Relaxed structures from a DFT study of Al(CH3CH(CH2)CH3)2I adsorbed on Al-terminated θ-CuAl2(001)

They can include metastable forms and reference structures, such as a clean host or a free molecule. Learned potentials proposed many of the starting structures, and made any amorphous part.

A slab (Al81C8Cu30H18I), relaxed in rev-vdW-DF2 with the first 60 atoms held:
138
Lattice="13.5152 0 0 0 13.5152 0 0 0 27.5" pbc="T T F"
Al 2.275 0.068 6
Al 5.474 0.428 6
Al 13.447 2.275 6
Al 3.131 2.635 6
Al 7.681 2.771 6
Al 10.88 3.131 6
Al 5.338 4.978 6
Al 8.537 5.338 6
Al 13.087 5.474 6
Al 2.771 5.834 6
Al 10.744 7.681 6
Al 0.428 8.041 6
Al 4.978 8.177 6
Al 8.177 8.537 6
Al 2.635 10.384 6
Al 5.834 10.744 6
Al 10.384 10.88 6
Al 0.068 11.24 6
Al 8.041 13.087 6
Al 11.24 13.447 6
Cu 0 0 7.218
Cu 9.461 1.352 7.218
Cu 5.406 2.703 7.218
Cu 1.352 4.055 7.218
Cu 10.812 5.406 7.218
Cu 6.758 6.758 7.218
Cu 2.703 8.109 7.218
Cu 12.164 9.461 7.218
Cu 8.109 10.812 7.218
Cu 4.055 12.164 7.218
Al 3.987 0.924 8.435
Al 7.186 1.284 8.435
Al 11.736 1.419 8.435
Al 1.419 1.779 8.435
Al 9.393 3.627 8.435
Al 12.591 3.987 8.435
Al 3.627 4.122 8.435
Al 6.826 4.482 8.435
Al 1.284 6.33 8.435
Al 4.482 6.69 8.435
Al 9.033 6.826 8.435
Al 12.232 7.186 8.435
Al 6.69 9.033 8.435
Al 9.889 9.393 8.435
Al 0.924 9.529 8.435
Al 4.122 9.889 8.435
Al 12.096 11.736 8.435
Al 1.779 12.096 8.435
Al 6.33 12.232 8.435
Al 9.529 12.591 8.435
Cu 0 0 9.653
Cu 9.461 1.352 9.653
Cu 5.406 2.703 9.653
Cu 1.352 4.055 9.653
Cu 10.812 5.406 9.653
Cu 6.758 6.758 9.653
Cu 2.703 8.109 9.653
Cu 12.164 9.461 9.653
Cu 8.109 10.812 9.653
Cu 4.055 12.164 9.653
Al 2.281 0.085 10.819
Al 5.496 0.42 10.811
Al 13.429 2.282 10.809
Al 3.126 2.626 10.812
Al 7.698 2.829 10.793
Al 10.905 3.134 10.81
Al 5.315 4.991 10.8
Al 13.088 5.504 10.803
Al 2.773 5.834 10.822
Al 0.411 8.022 10.795
Al 4.986 8.203 10.798
Al 8.217 8.504 10.804
Al 2.618 10.386 10.815
Al 5.828 10.735 10.808
Al 10.386 10.885 10.825
Al 0.082 11.225 10.812
Al 8.029 13.097 10.814
Al 11.235 13.429 10.813
Al 8.551 5.378 10.861
Al 10.739 7.66 10.857
Cu 9.467 1.374 12.127
Cu 5.415 2.711 12.122
Cu 1.352 4.07 12.124
Cu 10.829 5.429 12.133
Cu 6.751 6.774 12.104
Cu 2.706 8.112 12.118
Cu 12.141 9.441 12.133
Cu 8.116 10.81 12.129
Cu 4.048 12.171 12.128
Cu 0.007 13.51 12.126
Al 1.152 6.388 13.027
Al 9.815 9.225 13.021
Al 3.941 0.949 13.077
Al 7.182 1.247 13.072
Al 11.762 1.472 13.083
Al 1.452 1.784 13.086
Al 9.361 3.658 13.084
Al 12.591 3.966 13.089
Al 3.644 4.174 13.087
Al 6.857 4.49 13.078
Al 4.474 6.658 13.075
Al 6.658 9.038 13.071
Al 0.897 9.506 13.11
Al 4.179 9.878 13.074
Al 12.057 11.741 13.089
Al 1.747 11.997 13.067
Al 6.342 12.267 13.096
Al 9.576 12.593 13.09
Al 12.165 7.211 13.301
Al 8.929 6.606 13.366
H 9.779 3.654 15.288
H 7.062 8.792 15.258
H 6.179 6.609 16.048
Al 9.161 6.614 16.017
I 11.846 7.335 16.053
H 4.913 7.86 16.143
H 7.853 2.359 16.174
H 9.363 1.406 16.258
C 9.654 3.573 16.407
C 6.947 8.634 16.367
C 5.89 7.548 16.55
H 5.518 10.288 16.485
H 11.582 2.562 16.57
C 8.845 2.297 16.652
H 11.675 4.332 16.764
H 7.835 4.683 16.82
H 9.027 9.052 16.801
H 7.217 10.764 16.758
C 8.932 4.833 16.898
C 8.321 8.207 16.892
C 6.473 9.972 16.937
C 11.064 3.444 16.981
H 5.75 7.324 17.621
H 8.685 2.149 17.733
H 9.13 4.968 17.98
H 8.239 7.995 17.978
H 6.323 9.892 18.026
H 11.015 3.328 18.076

A slab (Al81C8Cu30H18I), relaxed in rev-vdW-DF2 with the first 60 atoms held:
138
Lattice="13.5152 0 0 0 13.5152 0 0 0 27.5" pbc="T T F"
Al 2.275 0.068 6
Al 5.474 0.428 6
Al 13.447 2.275 6
Al 3.131 2.635 6
Al 7.681 2.771 6
Al 10.88 3.131 6
Al 5.338 4.978 6
Al 8.537 5.338 6
Al 13.087 5.474 6
Al 2.771 5.834 6
Al 10.744 7.681 6
Al 0.428 8.041 6
Al 4.978 8.177 6
Al 8.177 8.537 6
Al 2.635 10.384 6
Al 5.834 10.744 6
Al 10.384 10.88 6
Al 0.068 11.24 6
Al 8.041 13.087 6
Al 11.24 13.447 6
Cu 0 0 7.218
Cu 9.461 1.352 7.218
Cu 5.406 2.703 7.218
Cu 1.352 4.055 7.218
Cu 10.812 5.406 7.218
Cu 6.758 6.758 7.218
Cu 2.703 8.109 7.218
Cu 12.164 9.461 7.218
Cu 8.109 10.812 7.218
Cu 4.055 12.164 7.218
Al 3.987 0.924 8.435
Al 7.186 1.284 8.435
Al 11.736 1.419 8.435
Al 1.419 1.779 8.435
Al 9.393 3.627 8.435
Al 12.591 3.987 8.435
Al 3.627 4.122 8.435
Al 6.826 4.482 8.435
Al 1.284 6.33 8.435
Al 4.482 6.69 8.435
Al 9.033 6.826 8.435
Al 12.232 7.186 8.435
Al 6.69 9.033 8.435
Al 9.889 9.393 8.435
Al 0.924 9.529 8.435
Al 4.122 9.889 8.435
Al 12.096 11.736 8.435
Al 1.779 12.096 8.435
Al 6.33 12.232 8.435
Al 9.529 12.591 8.435
Cu 0 0 9.653
Cu 9.461 1.352 9.653
Cu 5.406 2.703 9.653
Cu 1.352 4.055 9.653
Cu 10.812 5.406 9.653
Cu 6.758 6.758 9.653
Cu 2.703 8.109 9.653
Cu 12.164 9.461 9.653
Cu 8.109 10.812 9.653
Cu 4.055 12.164 9.653
Al 2.279 0.081 10.815
Al 5.485 0.415 10.804
Al 13.435 2.283 10.813
Al 3.118 2.613 10.81
Al 7.695 2.803 10.809
Al 10.908 3.124 10.79
Al 5.295 4.992 10.781
Al 13.084 5.489 10.818
Al 2.771 5.833 10.82
Al 10.717 7.685 10.803
Al 0.418 8.018 10.812
Al 4.987 8.184 10.817
Al 8.199 8.521 10.804
Al 2.616 10.386 10.814
Al 5.827 10.714 10.806
Al 10.387 10.878 10.818
Al 0.083 11.234 10.809
Al 8.02 13.086 10.8
Al 11.231 13.414 10.805
Al 8.543 5.348 10.865
Cu 13.51 0.002 12.125
Cu 9.457 1.33 12.104
Cu 5.396 2.69 12.106
Cu 1.345 4.056 12.13
Cu 10.781 5.416 12.138
Cu 6.778 6.746 12.13
Cu 2.701 8.105 12.13
Cu 12.165 9.458 12.117
Cu 8.105 10.803 12.113
Cu 4.047 12.151 12.122
Al 7.158 1.194 13.046
Al 6.832 4.45 13.033
Al 9.863 9.303 13.047
Al 3.946 0.923 13.089
Al 11.747 1.479 13.059
Al 1.463 1.767 13.092
Al 9.382 3.589 13.067
Al 12.569 3.966 13.098
Al 3.642 4.165 13.076
Al 1.215 6.347 13.09
Al 4.481 6.648 13.094
Al 12.241 7.181 13.098
Al 6.68 9.024 13.1
Al 0.929 9.569 13.082
Al 4.192 9.86 13.077
Al 12.057 11.742 13.091
Al 1.76 12.053 13.086
Al 6.326 12.229 13.095
Al 9.572 12.557 13.07
Al 9.02 6.826 13.265
H 9.837 1.082 15.221
H 5.756 2.69 15.515
Al 8.068 3.776 15.564
H 5.558 4.412 15.815
I 8.767 6.384 16.009
C 6.157 3.529 16.117
H 10.509 3.315 16.214
H 7.579 0.822 16.259
C 9.724 1.289 16.306
C 9.564 2.806 16.481
H 11.886 1.299 16.626
H 8.62 12.945 16.632
C 8.496 0.514 16.789
H 11.132 13.21 16.827
C 10.991 0.775 16.998
H 4.146 1.995 17.217
H 3.769 3.705 17.538
H 9.402 3.035 17.556
C 5.898 3.245 17.611
C 4.427 2.868 17.828
H 8.333 0.679 17.868
H 6.512 2.378 17.916
H 10.934 0.942 18.086
H 5.733 5.337 18.191
H 7.36 4.663 18.424
C 6.285 4.432 18.494
H 4.224 2.626 18.883
H 6.055 4.233 19.552

A slab (Al81C8Cu30H18I), relaxed in rev-vdW-DF2 with the first 60 atoms held:
138
Lattice="13.5152 0 0 0 13.5152 0 0 0 27.5" pbc="T T F"
Al 2.275 0.068 6
Al 5.474 0.428 6
Al 13.447 2.275 6
Al 3.131 2.635 6
Al 7.681 2.771 6
Al 10.88 3.131 6
Al 5.338 4.978 6
Al 8.537 5.338 6
Al 13.087 5.474 6
Al 2.771 5.834 6
Al 10.744 7.681 6
Al 0.428 8.041 6
Al 4.978 8.177 6
Al 8.177 8.537 6
Al 2.635 10.384 6
Al 5.834 10.744 6
Al 10.384 10.88 6
Al 0.068 11.24 6
Al 8.041 13.087 6
Al 11.24 13.447 6
Cu 0 0 7.218
Cu 9.461 1.352 7.218
Cu 5.406 2.703 7.218
Cu 1.352 4.055 7.218
Cu 10.812 5.406 7.218
Cu 6.758 6.758 7.218
Cu 2.703 8.109 7.218
Cu 12.164 9.461 7.218
Cu 8.109 10.812 7.218
Cu 4.055 12.164 7.218
Al 3.987 0.924 8.435
Al 7.186 1.284 8.435
Al 11.736 1.419 8.435
Al 1.419 1.779 8.435
Al 9.393 3.627 8.435
Al 12.591 3.987 8.435
Al 3.627 4.122 8.435
Al 6.826 4.482 8.435
Al 1.284 6.33 8.435
Al 4.482 6.69 8.435
Al 9.033 6.826 8.435
Al 12.232 7.186 8.435
Al 6.69 9.033 8.435
Al 9.889 9.393 8.435
Al 0.924 9.529 8.435
Al 4.122 9.889 8.435
Al 12.096 11.736 8.435
Al 1.779 12.096 8.435
Al 6.33 12.232 8.435
Al 9.529 12.591 8.435
Cu 0 0 9.653
Cu 9.461 1.352 9.653
Cu 5.406 2.703 9.653
Cu 1.352 4.055 9.653
Cu 10.812 5.406 9.653
Cu 6.758 6.758 9.653
Cu 2.703 8.109 9.653
Cu 12.164 9.461 9.653
Cu 8.109 10.812 9.653
Cu 4.055 12.164 9.653
Al 2.276 0.094 10.805
Al 5.471 0.428 10.823
Al 3.115 2.612 10.802
Al 7.681 2.787 10.803
Al 10.911 3.122 10.813
Al 5.309 4.982 10.808
Al 8.521 5.322 10.807
Al 13.103 5.513 10.775
Al 2.779 5.822 10.817
Al 10.716 7.698 10.807
Al 0.431 8.039 10.813
Al 4.98 8.195 10.815
Al 8.186 8.537 10.812
Al 2.611 10.396 10.813
Al 5.826 10.73 10.81
Al 10.391 10.889 10.806
Al 0.081 11.244 10.816
Al 8.006 13.101 10.804
Al 11.232 13.419 10.793
Al 13.456 2.271 10.868
Cu 0.003 0.028 12.133
Cu 9.448 1.356 12.107
Cu 5.398 2.702 12.115
Cu 1.341 4.026 12.136
Cu 10.787 5.424 12.107
Cu 6.74 6.76 12.123
Cu 2.7 8.111 12.129
Cu 12.165 9.464 12.127
Cu 8.104 10.821 12.123
Cu 4.05 12.163 12.12
Al 3.889 0.953 13.049
Al 12.564 4.022 13.046
Al 12.3 7.169 13.041
Al 9.588 12.578 13.049
Al 7.168 1.253 13.089
Al 11.712 1.461 13.067
Al 9.314 3.647 13.065
Al 3.619 4.123 13.104
Al 6.83 4.476 13.094
Al 1.258 6.325 13.095
Al 4.449 6.614 13.077
Al 9.025 6.898 13.069
Al 6.649 9.049 13.088
Al 9.88 9.375 13.102
Al 0.939 9.592 13.091
Al 4.165 9.882 13.082
Al 12.07 11.753 13.093
Al 1.768 12.083 13.097
Al 6.337 12.285 13.087
Al 1.407 1.78 13.276
H 11.269 6.199 15.15
H 9.886 0.308 15.257
Al 11.919 2.899 15.551
H 13.345 5.038 15.932
I 0.874 1.791 16.023
H 9.492 4.824 16.145
C 11.387 5.923 16.223
H 12.08 13.18 16.229
C 10.053 0.485 16.345
H 9.559 2.588 16.308
C 12.347 4.73 16.293
C 10.445 1.956 16.52
H 12.961 7.407 16.538
H 7.92 0.826 16.686
C 9.987 5.603 16.747
H 9.342 6.497 16.727
H 10.834 11.991 16.68
H 11.313 8.025 16.831
C 11.15 13.04 16.8
C 11.969 7.146 16.941
H 8.421 12.641 16.877
C 8.728 0.171 17.049
H 12.503 4.463 17.362
H 10.681 2.144 17.589
H 10.032 5.244 17.789
H 11.387 13.202 17.865
H 12.087 6.943 18.018
H 8.822 0.322 18.137

A slab (Al81C8Cu30H18I), relaxed in rev-vdW-DF2 with the first 60 atoms held:
138
Lattice="13.5152 0 0 0 13.5152 0 0 0 27.5" pbc="T T F"
Al 2.275 0.068 6
Al 5.474 0.428 6
Al 13.447 2.275 6
Al 3.131 2.635 6
Al 7.681 2.771 6
Al 10.88 3.131 6
Al 5.338 4.978 6
Al 8.537 5.338 6
Al 13.087 5.474 6
Al 2.771 5.834 6
Al 10.744 7.681 6
Al 0.428 8.041 6
Al 4.978 8.177 6
Al 8.177 8.537 6
Al 2.635 10.384 6
Al 5.834 10.744 6
Al 10.384 10.88 6
Al 0.068 11.24 6
Al 8.041 13.087 6
Al 11.24 13.447 6
Cu 0 0 7.218
Cu 9.461 1.352 7.218
Cu 5.406 2.703 7.218
Cu 1.352 4.055 7.218
Cu 10.812 5.406 7.218
Cu 6.758 6.758 7.218
Cu 2.703 8.109 7.218
Cu 12.164 9.461 7.218
Cu 8.109 10.812 7.218
Cu 4.055 12.164 7.218
Al 3.987 0.924 8.435
Al 7.186 1.284 8.435
Al 11.736 1.419 8.435
Al 1.419 1.779 8.435
Al 9.393 3.627 8.435
Al 12.591 3.987 8.435
Al 3.627 4.122 8.435
Al 6.826 4.482 8.435
Al 1.284 6.33 8.435
Al 4.482 6.69 8.435
Al 9.033 6.826 8.435
Al 12.232 7.186 8.435
Al 6.69 9.033 8.435
Al 9.889 9.393 8.435
Al 0.924 9.529 8.435
Al 4.122 9.889 8.435
Al 12.096 11.736 8.435
Al 1.779 12.096 8.435
Al 6.33 12.232 8.435
Al 9.529 12.591 8.435
Cu 0 0 9.653
Cu 9.461 1.352 9.653
Cu 5.406 2.703 9.653
Cu 1.352 4.055 9.653
Cu 10.812 5.406 9.653
Cu 6.758 6.758 9.653
Cu 2.703 8.109 9.653
Cu 12.164 9.461 9.653
Cu 8.109 10.812 9.653
Cu 4.055 12.164 9.653
Al 2.279 0.097 10.809
Al 5.489 0.428 10.815
Al 13.422 2.291 10.802
Al 3.118 2.628 10.816
Al 7.692 2.796 10.811
Al 10.904 3.129 10.803
Al 5.331 4.981 10.817
Al 8.539 5.326 10.819
Al 2.803 5.821 10.785
Al 10.702 7.695 10.784
Al 0.423 8.009 10.806
Al 4.994 8.203 10.808
Al 8.18 8.534 10.814
Al 2.617 10.398 10.806
Al 5.832 10.735 10.812
Al 10.393 10.914 10.803
Al 0.083 11.239 10.805
Al 8.023 13.096 10.808
Al 11.238 13.449 10.822
Al 13.088 5.461 10.859
Cu 13.511 0.007 12.117
Cu 9.456 1.353 12.118
Cu 5.405 2.711 12.129
Cu 1.322 4.066 12.135
Cu 10.835 5.404 12.134
Cu 6.76 6.757 12.129
Cu 2.72 8.131 12.104
Cu 12.162 9.472 12.104
Cu 8.111 10.819 12.122
Cu 4.053 12.18 12.123
Al 11.758 1.515 13.047
Al 12.275 7.205 13.025
Al 3.916 0.956 13.079
Al 7.175 1.245 13.081
Al 1.425 1.786 13.098
Al 9.384 3.632 13.1
Al 3.616 4.153 13.099
Al 6.896 4.466 13.086
Al 1.306 6.363 13.058
Al 4.463 6.631 13.057
Al 9.049 6.86 13.099
Al 6.665 9.043 13.104
Al 9.873 9.35 13.064
Al 0.94 9.598 13.064
Al 4.189 9.894 13.069
Al 12.062 11.749 13.093
Al 1.769 12.084 13.091
Al 6.343 12.276 13.087
Al 9.579 12.582 13.084
Al 12.592 3.995 13.264
H 3.163 8.164 15.231
H 11.559 8.542 15.308
Al 0.143 6.992 15.551
I 12.661 4.494 16.02
H 2.405 5.894 16.067
C 12.252 8.302 16.137
C 2.971 7.977 16.309
H 12.796 9.251 16.327
C 1.947 6.838 16.416
H 1.55 9.646 16.395
H 4.707 6.661 16.492
H 5.063 8.377 16.821
H 9.687 9.123 16.752
H 3.212 10.082 16.844
C 4.309 7.583 16.945
C 2.454 9.285 16.911
H 10.895 6.981 17.17
C 11.414 7.937 17.375
H 1.709 6.666 17.487
C 10.342 9.003 17.63
H 10.809 9.981 17.836
H 4.184 7.397 18.025
H 2.2 9.149 17.976
H 13.008 6.918 18.485
H 9.71 8.741 18.493
C 12.289 7.742 18.616
H 12.865 8.658 18.83
H 11.679 7.513 19.502
